Relaxed crystal structures

Ca2Mn2C2N (C2/m), relaxed in r2SCAN:
{"group": "C2/m", "cell": {"a": 10.222, "b": 3.439, "c": 5.63, "beta": 106.9}, "sites": [["Ca", "4i", 0.4009, 0, 0.696], ["Mn", "4i", 0.1573, 0, 0.9047], ["C", "4i", 0.3091, 0, 0.2175], ["N", "2a", 0, 0, 0]]}

DyMn2SiC (Cmcm), relaxed in r2SCAN:
{"group": "Cmcm", "cell": {"a": 3.703, "b": 10.736, "c": 7.045}, "sites": [["Dy", "4c", 0, 0.4588, 0.25], ["Mn", "8f", 0, 0.1672, 0.0601], ["Si", "4c", 0, 0.7365, 0.25], ["C", "4a", 0, 0, 0]]}

La2Mn2Si2C (C2/m), relaxed in r2SCAN:
{"group": "C2/m", "cell": {"a": 11.257, "b": 4.09, "c": 7.233, "beta": 126.89}, "sites": [["La", "4i", 0.4393, 0, 0.6982], ["Mn", "4i", 0.1923, 0, 0.081], ["Si", "4i", 0.171, 0, 0.724], ["C", "2a", 0, 0, 0]]}
